Relaxed structures: SrGaAlTe4

In SrGaAlTe4, a fraction x of the Te atoms was replaced by S. Every composition used one cell of 14 atoms with 8 of these sites, and the atoms and the lattice relaxed.

SrGaAlTe4 (P4/nbm), relaxed in WC (GPAW):
{"group": "P4/nbm", "origin": 2, "cell": {"a": 8.16, "c": 6.65}, "sites": [["Al", "2d", 0.25, 0.75, 0.5], ["Ga", "2c", 0.25, 0.75, 0], ["Sr", "2a", 0.25, 0.25, 0], ["Te", "8m", 0.072, 0.572, 0.2513]]}

SrGaAlTe4 (P4/nbm), relaxed in mBEEF (VASP):
{"group": "P4/nbm", "origin": 2, "cell": {"a": 8.467, "c": 6.752}, "sites": [["Al", "2d", 0.25, 0.75, 0.5], ["Ga", "2c", 0.25, 0.75, 0], ["Sr", "2a", 0.25, 0.25, 0], ["Te", "8m", 0.0814, 0.5814, 0.2494]]}

SrGaAlTe4 (P4/nbm), relaxed in optB88-vdW (SIESTA):
{"group": "P4/nbm", "origin": 2, "cell": {"a": 8.335, "c": 6.819}, "sites": [["Al", "2d", 0.25, 0.75, 0.5], ["Ga", "2c", 0.25, 0.75, 0], ["Sr", "2a", 0.25, 0.25, 0], ["Te", "8m", 0.0736, 0.5736, 0.2516]]}

Sr2Ga2Al2Te5S3 (P1), relaxed in PBEsol (our DFT code):
14
Lattice="7.7933 0.0704 -0.0121 0.0716 8.1256 -0.0384 -0.0098 -0.0306 6.3418" pbc="T T T"
Sr 7.679 0.165 0.024
Sr 3.838 3.807 0.347
S 5.181 1.258 1.502
S 1.202 2.716 1.472
Te 6.407 5.587 1.594
Te 2.623 6.718 1.594
Al 0.145 3.965 3.059
Al 4.146 0.059 3.166
Te 6.351 2.697 4.65
Te 2.495 1.459 4.67
Te 1.573 5.426 4.711
S 5.377 7.057 4.726
Ga 4.009 8.108 6.245
Ga 0.028 4.036 6.305

Sr2Ga2Al2Te5S3 (P1), relaxed in WC (GPAW):
14
Lattice="7.7913 0.0689 -0.015 0.0701 8.1111 -0.0381 -0.0121 -0.0302 6.3476" pbc="T T T"
Sr 7.676 0.168 0.024
Sr 3.838 3.803 0.348
S 5.185 1.263 1.509
S 1.207 2.702 1.477
Te 6.404 5.582 1.599
Te 2.613 6.702 1.604
Al 0.148 3.954 3.059
Al 4.151 0.057 3.169
Te 6.34 2.689 4.645
Te 2.491 1.46 4.666
Te 1.574 5.423 4.711
S 5.378 7.028 4.723
Ga 7.808 4.107 6.288
Ga 3.991 8.089 6.25

SrGaAlTe2S2 (Pnc2), relaxed in PBEsol (our DFT code):
{"group": "Pnc2", "cell": {"a": 6.231, "b": 7.976, "c": 7.744}, "sites": [["Al", "2b", 0.5, 0, 0.4667], ["Ga", "2a", 0, 0, 0.4974], ["S", "4c", 0.2393, 0.1519, 0.3307], ["Sr", "2a", 0, 0, 0.0135], ["Te", "4c", 0.2662, 0.6793, 0.1806]]}

SrGaAlTe2S2 (Pnc2), relaxed in WC (GPAW):
{"group": "Pnc2", "cell": {"a": 6.238, "b": 7.962, "c": 7.741}, "sites": [["Al", "2b", 0.5, 0, 0.4657], ["Ga", "2a", 0, 0, 0.4992], ["S", "4c", 0.2403, 0.1533, 0.3298], ["Sr", "2a", 0, 0, 0.0134], ["Te", "4c", 0.2675, 0.6798, 0.181]]}

SrGaAlTe2S2 (Pnc2), relaxed in r2SCAN+D3(BJ)-ATM (our DFT code):
{"group": "Pnc2", "cell": {"a": 6.258, "b": 8.095, "c": 7.836}, "sites": [["Al", "2b", 0.5, 0, 0.4695], ["Ga", "2a", 0, 0, 0.4962], ["S", "4c", 0.2413, 0.147, 0.3332], ["Sr", "2a", 0, 0, 0.0135], ["Te", "4c", 0.2637, 0.6764, 0.1772]]}

SrGaAlTe2S2 (Pnc2), relaxed in mBEEF (VASP):
{"group": "Pnc2", "cell": {"a": 6.292, "b": 8.556, "c": 7.872}, "sites": [["Al", "2b", 0.5, 0, 0.471], ["Ga", "2a", 0, 0, 0.4989], ["S", "4c", 0.2434, 0.1333, 0.332], ["Sr", "2a", 0, 0, 0.019], ["Te", "4c", 0.2607, 0.6704, 0.1736]]}

SrGaAlTe2S2 (Pnc2), relaxed in optB88-vdW (SIESTA):
{"group": "Pnc2", "cell": {"a": 6.365, "b": 8.101, "c": 7.89}, "sites": [["Al", "2b", 0.5, 0, 0.4665], ["Ga", "2a", 0, 0, 0.4986], ["S", "4c", 0.2403, 0.1526, 0.3306], ["Sr", "2a", 0, 0, 0.0139], ["Te", "4c", 0.2673, 0.6786, 0.1799]]}

Sr2Ga2Al2TeS7 (Cm), relaxed in PBEsol (our DFT code):
{"group": "Cm", "cell": {"a": 10.637, "b": 10.481, "c": 6.009, "beta": 90.66}, "sites": [["Al", "2a", 0.0023, 0.5, 0.4943], ["Al", "2a", 0.4808, 0.5, 0.5146], ["Ga", "2a", 0.0036, 0.5, 0], ["Ga", "2a", 0.4975, 0.5, 0.0037], ["S", "2a", 0.1647, 0.5, 0.7472], ["S", "2a", 0.3303, 0.5, 0.244], ["S", "2a", 0.3417, 0, 0.7483], ["S", "4b", 0.0055, 0.3343, 0.2461], ["S", "4b", 0.4907, 0.3334, 0.7556], ["Sr", "4b", 0.2509, 0.256, 0.9832], ["Te", "2a", 0.1847, 0, 0.278]]}

Sr2Ga2Al2TeS7 (Cm), relaxed in WC (GPAW):
{"group": "Cm", "cell": {"a": 10.632, "b": 10.477, "c": 6.023, "beta": 90.63}, "sites": [["Al", "2a", 0.0025, 0.5, 0.4943], ["Al", "2a", 0.4803, 0.5, 0.5148], ["Ga", "2a", 0.0036, 0.5, 0], ["Ga", "2a", 0.4985, 0.5, 0.0046], ["S", "2a", 0.1657, 0.5, 0.7453], ["S", "2a", 0.3292, 0.5, 0.2453], ["S", "2a", 0.3406, 0, 0.7465], ["S", "4b", 0.0054, 0.3333, 0.248], ["S", "4b", 0.4909, 0.3325, 0.754], ["Sr", "4b", 0.2509, 0.256, 0.9831], ["Te", "2a", 0.1852, 0, 0.2791]]}

SrGaAlS4 (P4/nbm), relaxed in r2SCAN (our DFT code):
{"group": "P4/nbm", "origin": 2, "cell": {"a": 7.452, "c": 5.953}, "sites": [["Al", "2d", 0.25, 0.75, 0.5], ["Ga", "2c", 0.25, 0.75, 0], ["S", "8m", 0.0865, 0.5865, 0.2504], ["Sr", "2a", 0.25, 0.25, 0]]}

SrGaAlS4 (P4/nbm), relaxed in PBEsol (our DFT code):
{"group": "P4/nbm", "origin": 2, "cell": {"a": 7.327, "c": 5.922}, "sites": [["Al", "2d", 0.25, 0.75, 0.5], ["Ga", "2c", 0.25, 0.75, 0], ["S", "8m", 0.0827, 0.5827, 0.2505], ["Sr", "2a", 0.25, 0.25, 0]]}

SrGaAlS4 (P4/nbm), relaxed in WC (GPAW):
{"group": "P4/nbm", "origin": 2, "cell": {"a": 7.326, "c": 5.938}, "sites": [["Al", "2d", 0.25, 0.75, 0.5], ["Ga", "2c", 0.25, 0.75, 0], ["S", "8m", 0.0817, 0.5817, 0.2524], ["Sr", "2a", 0.25, 0.25, 0]]}

SrGaAlS4 (P4/nbm), relaxed in r2SCAN+D3(BJ)-ATM (our DFT code):
{"group": "P4/nbm", "origin": 2, "cell": {"a": 7.395, "c": 5.933}, "sites": [["Al", "2d", 0.25, 0.75, 0.5], ["Ga", "2c", 0.25, 0.75, 0], ["S", "8m", 0.0853, 0.5853, 0.2509], ["Sr", "2a", 0.25, 0.25, 0]]}

SrGaAlS4 (P4/nbm), relaxed in mBEEF (VASP):
{"group": "P4/nbm", "origin": 2, "cell": {"a": 7.52, "c": 5.937}, "sites": [["Al", "2d", 0.25, 0.75, 0.5], ["Ga", "2c", 0.25, 0.75, 0], ["S", "8m", 0.0891, 0.5891, 0.2511], ["Sr", "2a", 0.25, 0.25, 0]]}

SrGaAlS4 (P4/nbm), relaxed in optB88-vdW (SIESTA):
{"group": "P4/nbm", "origin": 2, "cell": {"a": 7.43, "c": 6.027}, "sites": [["Al", "2d", 0.25, 0.75, 0.5], ["Ga", "2c", 0.25, 0.75, 0], ["S", "8m", 0.082, 0.582, 0.2519], ["Sr", "2a", 0.25, 0.25, 0]]}
